Relaxed surfaces of YNbN2 (Pnma)

Miller indices refer to the conventional cell with roughly a = 5.8 Å, b = 3.2 Å, c = 10.8 Å. A slab's termination, or an adsorbate's site, needn't be the most stable one. Unless it was free, the lattice is the bulk crystal's, which may come from another functional.

A (111) slab (32 N, 16 Nb and 16 Y atoms), relaxed in r2SCAN:
64
Lattice="6.5263 0 0 1.6173 11.3112 0 0 0 28.0336" pbc="T T F"
N 5.133 9.93 7.821
Y 3.278 10.682 8.703
Nb 6.381 10.918 8.819
N 7.696 9.315 9.033
Y 5.641 8.107 9.332
Nb 2.339 7.721 9.548
N 3.271 0.622 9.867
N 6.342 0.835 9.899
N 3.909 6.338 9.869
N 7.353 6.377 9.972
N 3.614 9.114 10.363
Y 5.743 4.751 10.505
Nb 2.569 5.026 10.705
N 3.675 3.41 10.82
Nb 4.87 1.549 11.091
Y 1.647 1.91 11.112
Y 1.614 10.072 11.418
Nb 4.936 10.435 11.468
N 6.067 8.661 11.71
N 6.129 2.892 12.142
Nb 7.328 7.098 12.077
Y 4.078 7.45 12.172
N 2.44 5.586 12.629
N 5.727 5.727 12.634
N 3.241 11.269 12.612
N 4.928 0.088 12.669
N 2.005 8.433 13.145
Y 4.124 3.927 13.215
Nb 0.793 4.22 13.249
N 2.076 2.642 13.536
Nb 3.248 0.88 13.806
Y 6.539 1.228 13.897
Y 6.514 9.381 14.136
Nb 3.278 9.729 14.227
N 4.45 7.967 14.497
Nb 5.733 6.389 14.785
Y 2.402 6.682 14.819
N 4.521 2.176 14.889
N 0.799 4.882 15.4
N 4.087 5.023 15.404
N 1.598 10.521 15.365
N 4.903 10.652 15.421
Y 2.448 3.159 15.861
N 6.924 7.717 15.891
Nb 5.725 3.511 15.957
N 0.46 1.949 16.323
Nb 1.591 0.174 16.566
Y 4.913 0.537 16.615
Y 4.879 8.699 16.921
Nb 1.656 9.06 16.943
N 2.851 7.199 17.214
Nb 3.957 5.584 17.328
Y 7.309 5.858 17.528
N 2.912 1.495 17.67
N 5.7 4.233 18.062
N 6.71 9.774 18.135
N 2.617 4.271 18.164
N 3.255 9.987 18.166
Nb 4.187 2.889 18.485
Y 0.885 2.502 18.701
N 5.357 1.294 19.001
Nb 1.762 11.003 19.214
Y 4.865 11.238 19.33
N 1.393 0.679 20.212

A (102) slab (24 N, 12 Nb and 12 Y atoms), relaxed in r2SCAN:
48
Lattice="3.2488 0 0 0 15.7529 0 0 0 26.036" pbc="T T F"
N 0.812 2.411 7.703
Y 2.437 0.837 7.777
N 0.812 14.335 8.006
Y 2.437 4.242 8.084
N 2.437 6.805 8.323
Nb 2.437 13.115 8.374
N 2.437 11.085 8.457
Nb 2.437 9.047 8.688
Nb 0.812 6.714 9.532
N 0.812 4.578 9.647
N 2.437 0.909 9.978
Nb 0.812 2.426 10.033
N 0.812 8.934 9.978
N 2.437 13.216 10.302
Y 0.812 11.274 10.351
Y 0.812 15.012 10.531
Y 2.437 4.781 11.617
N 0.812 6.602 11.657
Y 2.437 8.463 11.838
Nb 2.437 1.554 12.142
N 0.812 3.032 12.134
N 2.437 10.903 12.082
N 2.437 15.169 12.402
Nb 2.437 13.113 12.505
Nb 0.812 10.775 13.531
N 0.812 8.719 13.634
N 2.437 5.103 13.902
Nb 0.812 6.581 13.894
N 0.812 12.985 13.954
Y 0.812 15.425 14.198
N 2.437 1.533 14.379
Y 0.812 3.354 14.419
Y 2.437 8.876 15.505
N 0.812 10.672 15.734
Y 2.437 12.614 15.685
Nb 2.437 5.709 16.003
N 0.812 7.226 16.058
N 2.437 14.954 16.058
N 2.437 3.557 16.389
Nb 2.437 1.421 16.504
Nb 0.812 14.841 17.348
N 0.812 12.803 17.579
N 0.812 1.33 17.713
Nb 0.812 10.773 17.662
Y 0.812 3.893 17.952
N 2.437 9.552 18.03
N 2.437 5.724 18.333
Y 0.812 7.298 18.259

A (112) slab (40 N, 20 Nb and 20 Y atoms), relaxed in r2SCAN:
80
Lattice="6.5263 0 0 3.2345 12.3191 0 0 0 28.2111" pbc="T T F"
N 6.779 12.024 7.84
N 1.357 2.671 8.121
Y 1.617 0.424 8.699
N 9.353 11.221 8.842
Y 7.271 9.967 8.88
Nb 4.737 0.525 8.998
N 5.531 8.119 8.998
Nb 3.967 9.56 9.021
N 2.472 8.129 9.13
N 5.241 5 9.217
Nb 6.533 3.18 9.278
Y 3.182 3.535 9.321
Y 7.355 6.433 9.288
Nb 4.186 6.638 9.504
N 5.246 10.713 10.154
N 3.245 1.263 10.282
N 6.481 1.41 10.365
N 1.195 4.219 10.525
Nb 2.438 8.369 11.317
N 7.692 9.963 11.317
Y 3.232 11.461 11.335
N 4.062 6.747 11.517
Y 5.704 8.649 11.506
Nb 6.525 11.733 11.473
N 7.331 6.893 11.558
Nb 4.852 1.927 11.745
N 3.675 3.676 11.815
Y 5.717 5.014 11.78
Y 1.643 2.229 11.921
Nb 2.416 5.344 11.893
N 3.623 9.42 12.671
N 4.878 12.259 12.836
N 4.9 0.055 12.892
N 6.121 2.923 13.059
Nb 7.361 6.967 13.786
Y 8.126 10.111 13.831
N 6.077 8.671 13.863
Y 4.072 7.295 13.958
Nb 4.876 10.4 14.013
N 2.45 5.457 14.087
N 5.693 5.573 14.124
Nb 3.267 0.63 14.198
N 2.067 2.359 14.348
Y 4.071 3.735 14.253
Y 6.544 0.919 14.38
Nb 7.309 4.063 14.425
N 8.549 8.107 15.152
N 3.244 10.976 15.319
N 6.5 11.09 15.375
N 4.52 1.61 15.54
Nb 5.728 5.686 16.318
Y 6.501 8.801 16.29
Y 2.427 6.017 16.431
N 4.468 7.354 16.396
Nb 3.291 9.103 16.466
Y 2.44 2.382 16.705
N 7.338 4.138 16.653
N 4.081 4.283 16.694
Nb 4.853 11.616 16.739
N 0.452 1.068 16.894
Nb 5.706 2.661 16.894
Y 8.146 11.888 16.877
N 6.949 6.811 17.686
N 8.188 9.62 17.846
N 4.899 9.767 17.929
N 2.898 0.318 18.057
Nb 3.957 4.392 18.707
Y 7.315 4.597 18.923
Y 4.961 7.495 18.89
Nb 8.137 7.85 18.933
N 2.902 6.03 18.995
N 5.672 2.901 19.081
Nb 4.177 1.47 19.19
N 2.613 2.911 19.213
Nb 3.407 10.505 19.213
Y 0.872 1.063 19.331
N 8.551 12.128 19.37
Y 6.527 10.606 19.512
N 6.786 8.359 20.09
N 4.599 11.325 20.371

A (110) slab (32 N, 16 Nb and 16 Y atoms), relaxed in r2SCAN:
64
Lattice="6.5263 0 0 0 10.9546 0 0 0 28.4858" pbc="T T F"
N 3.559 8.473 7.803
Y 1.68 9.39 8.489
Nb 4.805 9.679 8.522
N 6.089 8.142 9.121
N 6.438 0.064 9.291
N 3.339 10.923 9.339
Y 4.045 7.037 9.685
Nb 0.714 6.715 10.021
Y 1.689 1.415 10.26
Nb 5.042 1.061 10.378
N 2.025 8.25 10.464
N 2.227 5.371 10.625
N 5.692 5.564 10.743
N 6.144 2.621 10.935
Y 0.021 9.405 11.262
Nb 3.315 9.789 11.255
Y 4.107 4.001 11.563
Nb 0.786 4.29 11.673
N 4.44 8.15 11.897
N 1.661 10.908 12.113
N 4.944 0.06 12.159
N 2.075 2.821 12.314
Nb 5.706 6.713 12.601
Y 2.45 7.036 12.608
Nb 3.261 1.213 13.069
Y 0.055 1.513 13.108
N 0.389 8.285 13.325
N 0.787 5.372 13.482
N 4.073 5.535 13.492
N 4.53 2.697 13.754
Nb 1.689 9.764 14.042
Y 4.895 9.441 14.052
Y 2.469 3.964 14.433
Nb 5.675 4.287 14.444
N 2.834 8.174 14.732
N 3.29 0.058 14.994
N 0.05 10.85 15.003
N 0.448 2.808 15.161
Nb 4.103 6.69 15.417
Y 0.782 6.99 15.377
Nb 1.657 1.235 15.885
Y 4.914 1.558 15.878
N 5.289 8.298 16.172
N 2.419 5.538 16.327
N 5.703 5.431 16.373
N 2.923 2.672 16.588
Nb 0.051 9.768 16.813
Y 3.256 9.478 16.923
Y 0.816 3.928 17.224
Nb 4.048 4.312 17.231
N 1.219 8.098 17.551
N 1.672 0.087 17.743
N 5.137 10.849 17.86
N 5.338 2.773 18.022
Nb 2.322 6.539 18.108
Y 5.675 6.892 18.226
Nb 0.123 1.238 18.464
Y 3.319 1.56 18.8
N 4.025 5.446 19.146
N 0.926 5.542 19.195
N 1.274 2.664 19.365
Y 5.684 3.913 19.997
Nb 2.559 4.202 19.963
N 3.805 2.996 20.683

A (012) slab (32 N, 16 Nb and 16 Y atoms), relaxed in r2SCAN:
64
Lattice="5.6602 0 0 0 12.7367 0 0 0 26.6322" pbc="T T F"
Y 5.393 0.749 7.737
Nb 5.069 10.307 7.926
N 1.595 1.831 8.426
N 0.88 11.624 8.444
N 3.745 11.554 8.399
N 4.222 8.573 8.53
Y 3.318 6.444 9.13
Nb 3.2 3.137 9.2
Nb 2.38 0.211 9.304
Y 2.315 9.787 9.272
N 4.288 1.337 9.692
N 4.695 4.451 9.719
N 1.928 4.548 9.849
N 1.393 7.528 9.851
Nb 5.214 8.679 10.396
Y 0.431 2.668 10.487
Y 5.175 11.851 10.523
Nb 0.507 5.843 10.599
N 1.407 0.354 11.189
N 4.234 6.852 11.21
N 3.729 9.921 11.211
N 0.917 10.023 11.291
Nb 3.263 1.478 11.723
Y 3.338 4.672 11.853
Nb 2.378 11.324 12.005
Y 2.363 8.136 12.064
N 1.358 5.859 12.547
N 1.922 2.831 12.62
N 4.768 2.769 12.558
N 4.207 12.378 12.667
Nb 5.195 6.997 13.208
Y 0.471 0.916 13.342
Y 5.189 10.163 13.29
Nb 0.466 4.083 13.424
N 3.738 8.248 14.012
N 1.453 11.438 13.966
N 4.302 5.22 14.085
N 0.892 8.31 14.074
Y 3.298 2.943 14.569
Nb 3.282 12.492 14.627
Y 2.322 6.407 14.779
Nb 2.397 9.601 14.909
N 4.743 1.056 15.341
N 1.931 1.158 15.421
N 1.426 4.227 15.422
N 4.253 10.726 15.443
Nb 5.153 5.237 16.033
Y 5.229 8.412 16.145
Y 0.485 11.965 16.109
Nb 0.446 2.4 16.236
N 4.267 3.551 16.781
N 3.732 6.532 16.783
N 0.965 6.628 16.913
N 1.372 9.742 16.94
Nb 3.28 10.868 17.329
Y 3.345 1.292 17.36
Nb 2.46 7.942 17.433
Y 2.342 4.635 17.503
N 1.438 2.506 18.102
N 4.065 9.248 18.206
N 4.78 12.192 18.189
N 1.915 12.262 18.233
Nb 0.591 0.772 18.707
Y 0.267 10.331 18.895

A (011) slab (32 N, 16 Nb and 16 Y atoms), relaxed in r2SCAN:
64
Lattice="5.6602 0 0 0 11.4262 0 0 0 27.0572" pbc="T T F"
Y 3.141 4.491 7.751
Y 5.349 10.204 7.751
N 1.597 0.061 8.184
N 1.233 5.774 8.184
Nb 3.2 1.367 8.575
Nb 5.291 7.08 8.575
N 4.649 2.853 8.833
N 3.842 8.566 8.833
N 1.904 2.984 8.859
N 0.926 8.697 8.859
Nb 0.44 4.313 9.35
Nb 2.39 10.026 9.35
N 4.208 5.562 9.575
N 4.282 11.276 9.575
Y 0.442 1.292 9.94
Y 2.388 7.005 9.94
Y 3.306 3.58 10.805
Y 5.184 9.293 10.805
N 1.347 4.929 11.168
N 1.483 10.642 11.168
Nb 3.301 0.479 11.521
Nb 5.19 6.192 11.521
N 4.763 1.88 11.946
N 3.727 7.593 11.946
N 1.927 1.991 12.012
N 0.903 7.705 12.012
Nb 0.465 3.372 12.418
Nb 2.365 9.086 12.418
N 4.273 4.627 12.766
N 4.217 10.34 12.766
Y 0.503 0.294 13.153
Y 2.327 6.007 13.153
Y 3.333 2.648 13.904
Y 5.158 8.361 13.904
N 1.387 4.028 14.291
N 1.443 9.741 14.291
Nb 5.195 5.283 14.639
Nb 3.295 10.996 14.639
N 4.757 0.951 15.045
N 3.733 6.664 15.045
N 1.933 1.062 15.111
N 0.897 6.775 15.111
Nb 0.471 2.463 15.537
Nb 2.36 8.176 15.537
N 4.313 3.726 15.889
N 4.177 9.439 15.889
Y 2.354 5.075 16.252
Y 0.476 10.788 16.252
Y 3.272 1.65 17.117
Y 5.218 7.363 17.117
N 1.452 3.093 17.483
N 1.378 8.806 17.483
Nb 5.22 4.342 17.707
Nb 3.27 10.055 17.707
N 1.819 0.089 18.224
N 3.756 5.671 18.198
N 1.012 5.802 18.224
N 4.734 11.384 18.198
Nb 0.37 1.575 18.482
Nb 2.46 7.288 18.482
N 4.427 2.881 18.873
N 4.063 8.594 18.873
Y 2.519 4.164 19.306
Y 0.311 9.877 19.306

A (014) slab (40 N, 20 Nb and 20 Y atoms), relaxed in r2SCAN:
80
Lattice="5.6602 0 0 0 16.9964 0 0 0 27.0493" pbc="T T F"
Nb 5.092 16.262 7.866
N 4.261 14.465 7.992
N 3.722 0.247 8.738
N 0.878 0.256 8.82
Y 5.177 2.359 8.829
N 4.28 4.519 8.939
Nb 3.439 6.375 8.946
Y 2.357 15.333 8.994
Nb 5.004 13.701 9.656
N 1.984 7.414 9.844
N 4.792 7.392 9.795
N 1.415 3.106 9.861
Y 3.335 9.54 9.852
Nb 2.284 1.254 10.047
N 4.351 11.758 10.011
Y 0.51 5.426 10.081
Nb 3.256 4.018 10.711
N 3.699 14.593 10.825
Y 5.172 16.696 10.819
N 4.211 2.011 10.918
N 1.45 10.299 10.88
N 0.876 14.586 10.855
Nb 0.555 8.439 11.063
Y 2.376 12.605 11.135
Nb 5.266 11.126 11.767
N 1.396 0.608 11.875
N 4.749 4.882 11.936
Y 3.337 6.928 11.878
N 4.25 9.199 11.928
N 1.909 4.943 12.018
Y 0.437 2.91 12.14
Nb 2.344 15.672 12.128
Nb 3.263 1.356 12.778
N 1.41 7.818 12.901
Y 5.197 14.151 12.877
N 3.77 12.098 12.956
N 0.926 12.173 13.014
N 4.229 16.43 13.053
Nb 0.44 5.895 13.239
Y 2.401 10.131 13.165
Nb 5.22 8.617 13.811
Y 3.259 4.381 13.885
N 4.734 2.339 14.035
N 1.431 15.079 13.996
N 1.89 2.414 14.093
N 4.25 6.694 14.148
Y 0.463 0.362 14.172
Nb 2.398 13.157 14.272
Y 5.223 11.603 14.909
Nb 3.316 15.837 14.922
N 3.752 9.57 15.031
N 1.411 5.313 15.122
N 0.911 9.63 15.114
Y 2.323 7.585 15.172
N 4.265 13.905 15.175
Nb 0.394 3.387 15.282
Y 3.284 1.908 15.914
Nb 5.105 6.073 15.986
N 1.449 12.501 16.131
N 4.21 4.214 16.169
Y 0.488 14.813 16.23
N 1.961 16.916 16.224
N 4.784 16.922 16.194
Nb 2.404 10.494 16.338
N 1.309 2.754 17.038
Y 5.15 9.086 16.968
Nb 3.377 13.258 17.003
Y 2.325 4.972 17.197
N 3.676 7.098 17.206
N 4.245 11.406 17.188
N 0.868 7.121 17.255
Nb 0.656 0.812 17.393
Nb 2.221 8.137 18.103
N 1.38 9.994 18.11
Y 3.303 16.176 18.056
Y 0.484 12.154 18.221
N 4.782 14.256 18.229
N 1.938 14.266 18.311
N 1.399 0.048 19.058
Nb 0.568 15.247 19.184
